Relaxed structures: I-42m Cu2CdGeTe4(001) on Fddd Sc2S3(001)

3 cells of Cu2CdGeTe4(001) on 3 of Sc2S3(001), with [010] along [110]; the film is strained by +3.6% and −2.2% in the plane and −0.8% along its normal. The learned potential PET-MAD placed the film on the substrate, for up to three pairs of terminations. DFT then relaxed up to 6 Å on each side of the interface, with the rest of the substrate held and the rest of the film rigid, and the same atoms of each slab alone.

The interface (12 Cd, 24 Cu, 12 Ge, 72 S, 48 Sc and 48 Te atoms), relaxed in r2SCAN+rVV10:
216
Lattice="6.3706 0 0 -0.1016 18.0543 0 0 0 57.6" pbc="T T F"
S 2.259 1.589 6.822
S 6.2 4.431 6.818
S 4.348 7.607 6.822
S 1.919 10.449 6.818
S 0.067 13.625 6.822
S 4.008 16.467 6.818
Sc 4.229 3.014 7.083
Sc 6.319 9.032 7.083
Sc 2.038 15.05 7.083
Sc 3.185 0.003 8.594
Sc 1.042 3.011 8.558
Sc 5.274 6.021 8.594
Sc 3.132 9.029 8.558
Sc 0.994 12.039 8.594
Sc 5.221 15.047 8.558
S 5.282 1.504 8.687
S 3.172 4.516 8.688
S 1.001 7.522 8.687
S 5.262 10.534 8.688
S 3.091 13.54 8.687
S 0.981 16.552 8.688
S 2.132 1.573 10.423
S 6.33 4.447 10.423
S 4.221 7.591 10.423
S 2.049 10.466 10.423
S -0.06 13.609 10.423
S 4.138 16.484 10.423
Sc 4.229 3.01 10.538
Sc 6.319 9.028 10.538
Sc 2.038 15.046 10.538
Sc 1.045 3.009 12.3
Sc 3.135 9.027 12.3
Sc 5.224 15.045 12.3
S 5.3 1.571 12.359
S 3.16 4.447 12.359
S 1.019 7.589 12.359
S 5.25 10.465 12.359
S 3.109 13.607 12.359
S 0.969 16.483 12.359
Sc 0 0 14.092
S 2.082 1.552 14.145
S 0.008 4.466 14.145
Sc 2.09 6.018 14.092
S 4.171 7.57 14.145
S 2.098 10.485 14.145
Sc 4.179 12.036 14.092
S 6.261 13.588 14.145
S 4.187 16.503 14.145
Sc 4.23 3.009 14.198
Sc -0.051 9.027 14.198
Sc 2.039 15.045 14.198
S 5.363 1.483 15.932
S 3.097 4.535 15.932
S 1.082 7.501 15.932
S 5.187 10.554 15.932
S 3.172 13.519 15.932
S 0.906 16.572 15.932
Sc 1.045 3.009 15.99
Sc 3.135 9.027 15.99
Sc 5.224 15.045 15.99
Sc 0 0 17.813
Sc 2.09 6.018 17.813
Sc 4.179 12.036 17.813
S 2.052 1.526 17.872
S 0.037 4.492 17.872
S 4.142 7.545 17.872
S 2.127 10.51 17.872
S 6.232 13.563 17.872
S 4.217 16.528 17.872
Sc 3.185 0 19.605
Sc 5.275 6.018 19.605
Sc 0.994 12.036 19.605
S 5.334 1.457 19.658
Sc 1.045 3.009 19.711
S 3.126 4.561 19.658
S 1.053 7.476 19.658
Sc 3.135 9.027 19.711
S 5.216 10.579 19.658
S 3.143 13.494 19.658
Sc 5.224 15.045 19.711
S 0.935 16.597 19.658
S 2.115 1.438 21.445
S -0.025 4.58 21.445
S 4.205 7.456 21.445
S 2.064 10.598 21.445
S -0.076 13.474 21.445
S 4.154 16.616 21.445
Sc 0 0 21.504
Sc 2.09 6.018 21.504
Sc 4.179 12.036 21.504
Sc 3.163 0 23.329
S 3.16 4.551 23.348
Sc 5.255 5.999 23.268
S 0.984 7.459 23.315
S 5.292 10.607 23.333
Sc 1.024 12.051 23.263
S 3.112 13.511 23.317
S 5.263 1.431 23.419
S 0.959 16.635 23.389
S 4.227 7.507 25.134
Sc -0.017 9.041 25.09
S 2.103 10.559 25.114
S 0.006 13.53 25.131
Sc 2.054 15.036 25.145
Sc 4.172 2.991 25.196
S 6.285 4.511 25.153
Sc 2.075 6.038 25.165
Sc 4.219 12.091 25.155
S 4.074 16.596 25.225
S 2.12 1.436 25.273
Sc 6.231 18.035 25.271
Sc 5.249 5.99 26.796
S 0.856 7.503 26.844
Sc 1.125 12.082 26.802
S 3.191 4.597 26.85
S 5.457 10.633 26.853
S 3.134 13.535 26.851
S 0.961 16.491 26.966
Sc 3.013 17.989 27.021
S 5.146 1.414 27.088
Cu 5.897 17.71 28.364
Cu 5.774 11.188 28.993
Te 4.162 16.115 29.491
Te 1.472 0.95 29.705
Cu 6.008 5.28 29.815
Te 1.523 6.785 29.812
Te 1.151 12.757 29.82
Te 4.135 3.773 29.903
Te 3.932 9.743 29.853
Cd 5.952 8.324 31.292
Cd 5.769 14.521 31.267
Ge 2.737 17.433 31.281
Cd 6.018 2.326 31.427
Ge 2.665 11.301 31.48
Ge 2.807 5.324 31.562
Te 1.224 15.97 32.932
Te 4.293 0.734 33.029
Te 4.211 12.815 32.989
Te 1.277 3.901 33.122
Te 4.31 6.796 33.093
Te 1.175 9.885 33.08
Cu 5.948 5.337 34.336
Cu 5.914 11.355 34.336
Cu 5.88 17.373 34.336
Cu 2.776 2.326 34.384
Cu 2.743 8.344 34.384
Cu 2.709 14.362 34.384
Te 1.098 0.897 35.693
Te 4.471 3.746 35.69
Te 1.064 6.915 35.693
Te 4.438 9.764 35.69
Te 1.031 12.933 35.693
Te 4.404 15.782 35.69
Ge 5.969 2.322 37.323
Cd 2.767 5.329 37.323
Ge 5.936 8.34 37.323
Cd 2.733 11.347 37.323
Ge 5.902 14.358 37.323
Cd 2.699 17.366 37.323
Te 4.48 0.901 38.96
Te 1.075 3.753 38.961
Te 4.446 6.919 38.96
Te 1.042 9.771 38.961
Te 4.412 12.937 38.96
Te 1.008 15.789 38.961
Cu 2.779 2.328 40.257
Cu 5.945 5.335 40.305
Cu 2.746 8.346 40.257
Cu 5.911 11.353 40.305
Cu 2.712 14.364 40.257
Cu 5.877 17.371 40.305
Te 1.303 0.737 41.611
Te 4.267 3.906 41.614
Te 1.269 6.755 41.611
Te 4.233 9.924 41.614
Te 1.235 12.773 41.611
Te 4.199 15.942 41.614
Cd 5.969 2.32 43.244
Ge 2.767 5.331 43.244
Cd 5.935 8.338 43.244
Ge 2.733 11.35 43.244
Cd 5.902 14.357 43.244
Ge 2.7 17.368 43.244
Te 4.278 0.744 44.882
Te 1.278 3.91 44.881
Te 4.244 6.762 44.882
Te 1.244 9.928 44.881
Te 4.21 12.78 44.882
Te 1.21 15.946 44.881
Cu 2.776 2.326 46.226
Cu 5.948 5.337 46.178
Cu 2.743 8.344 46.226
Cu 5.914 11.355 46.178
Cu 2.709 14.362 46.226
Cu 5.88 17.373 46.178
Te 1.115 0.894 47.526
Te 4.447 3.756 47.524
Te 1.081 6.912 47.526
Te 4.413 9.774 47.524
Te 1.047 12.93 47.526
Te 4.38 15.792 47.524
Ge 5.967 2.323 49.124
Ge 5.933 8.341 49.124
Ge 5.899 14.359 49.124
Cd 2.766 5.337 49.233
Cd 2.732 11.355 49.233
Cd 2.698 17.373 49.233
Te 4.663 0.797 50.812
Cu 2.779 2.32 50.765
Te 0.901 3.85 50.808
Te 4.629 6.816 50.812
Cu 2.745 8.338 50.765
Te 0.867 9.868 50.808
Te 4.595 12.834 50.812
Cu 2.711 14.356 50.765
Te 0.833 15.886 50.808

The strained slab of I-42m Cu2CdGeTe4(001) alone (12 Cd, 24 Cu, 12 Ge and 48 Te atoms), relaxed in r2SCAN+rVV10:
96
Lattice="6.3706 0 0 -0.1016 18.0543 0 0 0 34.56" pbc="T T F"
Te 1.483 0.853 6.74
Te 4.09 3.815 6.74
Te 1.449 6.871 6.741
Te 4.054 9.832 6.74
Te 1.413 12.888 6.74
Te 4.022 15.851 6.739
Cu 5.944 5.357 6.768
Cu 5.908 11.375 6.768
Cu 5.876 17.394 6.769
Cd 5.96 2.319 8.324
Cd 5.925 8.337 8.324
Cd 5.891 14.355 8.324
Ge 2.759 5.332 8.43
Ge 2.724 11.35 8.43
Ge 2.691 17.368 8.43
Te 4.293 0.75 10.044
Te 1.248 3.901 10.042
Te 4.259 6.769 10.044
Te 1.213 9.919 10.042
Te 4.225 12.786 10.044
Te 1.179 15.937 10.042
Cu 5.94 5.337 11.329
Cu 5.906 11.355 11.329
Cu 5.872 17.373 11.329
Cu 2.769 2.326 11.378
Cu 2.735 8.344 11.378
Cu 2.701 14.363 11.378
Te 1.091 0.897 12.687
Te 4.464 3.746 12.683
Te 1.057 6.915 12.687
Te 4.43 9.764 12.683
Te 1.023 12.933 12.687
Te 4.396 15.782 12.683
Ge 5.962 2.322 14.316
Cd 2.759 5.33 14.316
Ge 5.928 8.341 14.316
Cd 2.725 11.348 14.316
Ge 5.894 14.359 14.316
Cd 2.692 17.366 14.316
Te 4.472 0.901 15.954
Te 1.068 3.753 15.954
Te 4.438 6.919 15.954
Te 1.034 9.771 15.954
Te 4.404 12.937 15.954
Te 1 15.789 15.954
Cu 2.772 2.328 17.25
Cu 5.937 5.335 17.298
Cu 2.738 8.346 17.25
Cu 5.903 11.353 17.298
Cu 2.704 14.364 17.25
Cu 5.869 17.372 17.298
Te 1.295 0.737 18.604
Te 4.259 3.906 18.608
Te 1.262 6.755 18.604
Te 4.225 9.924 18.608
Te 1.228 12.773 18.604
Te 4.191 15.942 18.608
Cd 5.962 2.32 20.237
Ge 2.76 5.332 20.237
Cd 5.928 8.338 20.237
Ge 2.726 11.35 20.237
Cd 5.894 14.357 20.237
Ge 2.692 17.368 20.237
Te 4.27 0.744 21.875
Te 1.27 3.91 21.875
Te 4.236 6.762 21.875
Te 1.236 9.928 21.875
Te 4.202 12.78 21.875
Te 1.202 15.946 21.875
Cu 2.769 2.326 23.219
Cu 5.94 5.337 23.171
Cu 2.735 8.344 23.219
Cu 5.906 11.355 23.171
Cu 2.701 14.363 23.219
Cu 5.872 17.373 23.171
Te 1.107 0.894 24.52
Te 4.44 3.756 24.517
Te 1.074 6.912 24.52
Te 4.406 9.774 24.517
Te 1.04 12.93 24.52
Te 4.372 15.793 24.517
Ge 5.959 2.323 26.118
Ge 5.925 8.341 26.118
Ge 5.891 14.359 26.118
Cd 2.758 5.337 26.226
Cd 2.724 11.355 26.226
Cd 2.69 17.373 26.226
Te 4.655 0.798 27.805
Cu 2.771 2.32 27.759
Te 0.893 3.85 27.801
Te 4.621 6.816 27.805
Cu 2.737 8.338 27.759
Te 0.859 9.868 27.801
Te 4.588 12.834 27.805
Cu 2.703 14.356 27.759
Te 0.826 15.886 27.801
